Relaxed structures: Pbca PdSe2(001) on P-3m1 SrMg2Bi2(0001)

3 cells of PdSe2(001) on 5 of SrMg2Bi2(0001), with [110] along [1-100]; the film is strained by +0.9% and −3.5% in the plane and +2.7% along its normal. The learned potential PET-MAD placed the film on the substrate, for up to three pairs of terminations. DFT then relaxed up to 6 Å on each side of the interface, with the rest of the substrate held and the rest of the film rigid, and the same atoms of each slab alone.

The interface (30 Bi, 30 Mg, 36 Pd, 72 Se and 15 Sr atoms), relaxed in r2SCAN+rVV10:
183
Lattice="0 8.3066 0 -11.9895 -4.1533 0 0 0 60.48" pbc="T T F"
Mg -9.594 -2.765 7.733
Mg -7.196 1.388 7.733
Mg -2.4 1.388 7.733
Mg -4.798 5.541 7.733
Mg -0.003 5.541 7.733
Bi -7.194 -1.383 8.305
Bi -9.592 2.771 8.305
Bi -4.796 2.771 8.305
Bi 0 2.771 8.305
Bi -2.398 6.924 8.305
Sr -11.986 -4.151 10.433
Sr -9.588 0.002 10.433
Sr -4.792 0.002 10.433
Sr -7.19 4.156 10.433
Sr -2.394 4.156 10.433
Bi -9.592 -2.769 12.463
Bi -7.194 1.384 12.463
Bi -2.398 1.384 12.463
Bi -4.796 5.538 12.463
Bi 0 5.538 12.463
Mg -7.194 -1.384 13.424
Mg -9.592 2.769 13.424
Mg -4.796 2.769 13.424
Mg 0 2.769 13.424
Mg -2.398 6.922 13.424
Mg -9.592 -2.769 15.414
Mg -7.194 1.384 15.414
Mg -2.398 1.384 15.414
Mg -4.796 5.538 15.414
Mg 0 5.538 15.414
Bi -7.194 -1.384 16.375
Bi -9.592 2.769 16.375
Bi -4.796 2.769 16.375
Bi 0 2.769 16.375
Bi -2.398 6.922 16.375
Sr -9.592 0 18.388
Sr -4.796 0 18.388
Sr 0 0 18.388
Sr -7.194 4.153 18.388
Sr -2.398 4.153 18.388
Bi -9.592 -2.769 20.402
Bi -7.194 1.384 20.402
Bi -2.398 1.384 20.402
Bi -4.796 5.538 20.402
Bi 0 5.538 20.402
Mg -7.194 -1.384 21.363
Mg -9.592 2.769 21.363
Mg -4.796 2.769 21.363
Mg 0 2.769 21.363
Mg -2.398 6.922 21.363
Mg -9.592 -2.769 23.353
Mg -7.194 1.384 23.353
Mg -2.398 1.384 23.353
Mg -4.796 5.538 23.353
Mg 0 5.538 23.353
Bi -7.194 -1.384 24.314
Bi -9.592 2.769 24.314
Bi -4.796 2.769 24.314
Bi 0 2.769 24.314
Bi -2.398 6.922 24.314
Sr -4.792 -0.007 26.316
Sr -11.966 4.142 26.343
Sr -7.187 4.16 26.328
Sr -2.385 4.154 26.313
Sr -9.63 -0.008 26.354
Bi -7.222 1.415 28.339
Bi -2.383 1.386 28.279
Bi -4.787 5.471 28.433
Bi 0 5.521 28.409
Bi -9.589 -2.776 28.507
Mg -2.401 6.962 29.025
Mg -7.12 -1.373 29.159
Mg -4.748 2.652 29.204
Mg -0.114 2.783 29.266
Mg -9.635 2.733 29.408
Se -10.323 -1.236 31.342
Se -6.554 3.005 31.338
Se -11.296 3.755 31.515
Se -3.35 3.958 31.454
Se -7.37 -0.349 31.666
Se -2.426 7.03 31.678
Pd -0.365 1.792 32.059
Pd -4.463 1.865 32.068
Pd -8.438 1.791 32.278
Pd -8.412 -2.413 32.383
Pd -0.403 5.915 32.406
Pd -4.443 5.961 32.376
Se -2.405 0.801 32.899
Se -5.441 -0.192 33.017
Se -1.442 3.8 33.001
Se -10.381 0.626 33.134
Se -9.499 3.843 33.077
Se -6.389 4.766 33.141
Se -11.502 -2.332 35.427
Se -8.407 -1.425 35.416
Se -7.5 1.818 35.431
Se -4.406 2.725 35.411
Se -3.504 5.975 35.428
Se -0.417 6.885 35.411
Pd -10.424 -0.27 36.169
Pd -6.429 -0.273 36.17
Pd -2.431 -0.27 36.169
Pd -10.426 3.881 36.17
Pd -6.428 3.883 36.169
Pd -2.433 3.881 36.17
Se -4.454 0.88 36.932
Se -9.332 1.782 36.922
Se -1.339 1.782 36.922
Se -8.45 5.034 36.932
Se -0.457 5.034 36.932
Se -5.336 5.935 36.922
Se -10.45 -1.196 39.383
Se -7.339 -0.294 39.393
Se -6.454 2.958 39.383
Se -11.335 3.859 39.393
Se -3.342 3.859 39.393
Se -2.457 7.111 39.383
Pd -8.429 -2.347 40.147
Pd -4.433 1.806 40.147
Pd -0.436 5.96 40.147
Pd -8.426 1.806 40.15
Pd -0.433 1.806 40.15
Pd -4.43 5.959 40.15
Se -5.525 -0.246 40.903
Se -10.404 0.654 40.91
Se -2.411 0.654 40.91
Se -9.522 3.907 40.903
Se -1.529 3.907 40.903
Se -6.407 4.808 40.91
Se -11.514 -2.325 43.369
Se -8.403 -1.424 43.361
Se -7.518 1.828 43.369
Se -4.407 2.73 43.361
Se -3.521 5.982 43.369
Se -0.41 6.883 43.361
Pd -10.424 -0.27 44.123
Pd -6.429 -0.273 44.125
Pd -2.431 -0.27 44.123
Pd -10.426 3.881 44.125
Pd -6.428 3.883 44.123
Pd -2.433 3.881 44.125
Se -4.454 0.88 44.887
Se -9.332 1.782 44.877
Se -1.339 1.782 44.877
Se -8.45 5.034 44.887
Se -0.457 5.034 44.887
Se -5.336 5.935 44.877
Se -10.45 -1.196 47.338
Se -7.339 -0.294 47.347
Se -6.454 2.958 47.338
Se -11.335 3.859 47.347
Se -3.342 3.859 47.347
Se -2.457 7.111 47.338
Pd -8.429 -2.347 48.101
Pd -8.426 1.806 48.105
Pd -4.433 1.806 48.101
Pd -0.433 1.806 48.105
Pd -4.43 5.959 48.105
Pd -0.436 5.96 48.101
Se -5.516 -0.259 48.835
Se -9.512 3.894 48.835
Se -1.519 3.894 48.835
Se -10.41 0.646 48.85
Se -2.417 0.646 48.85
Se -6.414 4.799 48.85
Se -11.472 -2.307 51.219
Se -8.368 -1.403 51.209
Se -7.476 1.846 51.219
Se -4.372 2.75 51.209
Se -3.479 5.999 51.219
Se -0.375 6.903 51.209
Pd -6.365 -0.253 51.906
Pd -10.397 -0.222 51.906
Pd -2.404 -0.222 51.906
Pd -10.361 3.901 51.906
Pd -6.4 3.932 51.906
Pd -2.368 3.901 51.906
Se -4.418 0.916 52.725
Se -9.299 1.811 52.704
Se -1.306 1.811 52.704
Se -8.415 5.069 52.725
Se -0.422 5.07 52.725
Se -5.303 5.964 52.704

The strained slab of Pbca PdSe2(001) alone (36 Pd and 72 Se atoms), relaxed in r2SCAN+rVV10:
108
Lattice="0 8.3066 0 -11.9895 -4.1533 0 0 0 34.56" pbc="T T F"
Se -10.42 -1.19 6.667
Se -7.322 -0.28 6.687
Se -6.423 2.964 6.665
Se -11.319 3.874 6.689
Se -3.325 3.873 6.688
Se -2.426 7.117 6.667
Pd -8.405 -2.312 7.487
Pd -8.373 1.81 7.482
Pd -4.409 1.841 7.487
Pd -0.38 1.81 7.484
Pd -4.377 5.963 7.483
Pd -0.412 5.995 7.488
Se -5.478 -0.241 8.169
Se -10.372 0.663 8.185
Se -2.38 0.663 8.185
Se -9.474 3.912 8.169
Se -1.481 3.912 8.17
Se -6.376 4.816 8.184
Se -11.504 -2.345 10.579
Se -8.409 -1.438 10.562
Se -7.507 1.808 10.579
Se -4.412 2.715 10.562
Se -3.511 5.961 10.579
Se -0.416 6.868 10.563
Pd -10.429 -0.283 11.316
Pd -6.434 -0.286 11.318
Pd -2.436 -0.283 11.316
Pd -10.431 3.867 11.318
Pd -6.432 3.87 11.316
Pd -2.438 3.868 11.318
Se -4.459 0.867 12.079
Se -9.337 1.769 12.07
Se -1.344 1.769 12.07
Se -8.455 5.02 12.079
Se -0.462 5.02 12.079
Se -5.34 5.922 12.07
Se -10.455 -1.209 14.531
Se -7.343 -0.307 14.54
Se -6.458 2.944 14.531
Se -11.34 3.846 14.54
Se -3.347 3.846 14.54
Se -2.462 7.098 14.531
Pd -8.434 -2.36 15.294
Pd -8.431 1.793 15.298
Pd -4.437 1.793 15.294
Pd -0.438 1.792 15.298
Pd -4.434 5.946 15.298
Pd -0.441 5.947 15.294
Se -5.53 -0.26 16.05
Se -10.409 0.641 16.057
Se -2.416 0.641 16.057
Se -9.527 3.894 16.05
Se -1.534 3.894 16.05
Se -6.412 4.794 16.057
Se -11.519 -2.338 18.517
Se -8.408 -1.437 18.508
Se -7.523 1.815 18.517
Se -4.412 2.716 18.508
Se -3.526 5.968 18.517
Se -0.415 6.87 18.508
Pd -10.429 -0.283 19.27
Pd -6.434 -0.286 19.272
Pd -2.436 -0.283 19.27
Pd -10.431 3.867 19.272
Pd -6.432 3.87 19.27
Pd -2.438 3.868 19.272
Se -4.459 0.867 20.034
Se -9.337 1.769 20.024
Se -1.344 1.769 20.024
Se -8.455 5.02 20.034
Se -0.462 5.02 20.034
Se -5.34 5.922 20.024
Se -10.455 -1.209 22.485
Se -7.343 -0.307 22.494
Se -6.458 2.944 22.485
Se -11.34 3.846 22.494
Se -3.347 3.846 22.494
Se -2.462 7.098 22.485
Pd -8.434 -2.36 23.248
Pd -4.437 1.793 23.248
Pd -0.441 5.947 23.248
Pd -8.431 1.793 23.252
Pd -0.438 1.792 23.252
Pd -4.434 5.946 23.252
Se -5.52 -0.272 23.982
Se -10.415 0.632 23.998
Se -2.422 0.632 23.998
Se -9.517 3.881 23.982
Se -1.524 3.881 23.982
Se -6.418 4.786 23.998
Se -11.477 -2.321 26.366
Se -8.373 -1.416 26.357
Se -7.48 1.833 26.366
Se -4.377 2.737 26.357
Se -3.484 5.986 26.366
Se -0.38 6.89 26.357
Pd -6.37 -0.266 27.053
Pd -10.402 -0.235 27.053
Pd -2.409 -0.235 27.053
Pd -10.366 3.888 27.053
Pd -6.405 3.918 27.053
Pd -2.373 3.888 27.053
Se -4.423 0.903 27.872
Se -9.304 1.797 27.851
Se -1.311 1.797 27.851
Se -8.419 5.056 27.872
Se -0.426 5.056 27.872
Se -5.307 5.951 27.851
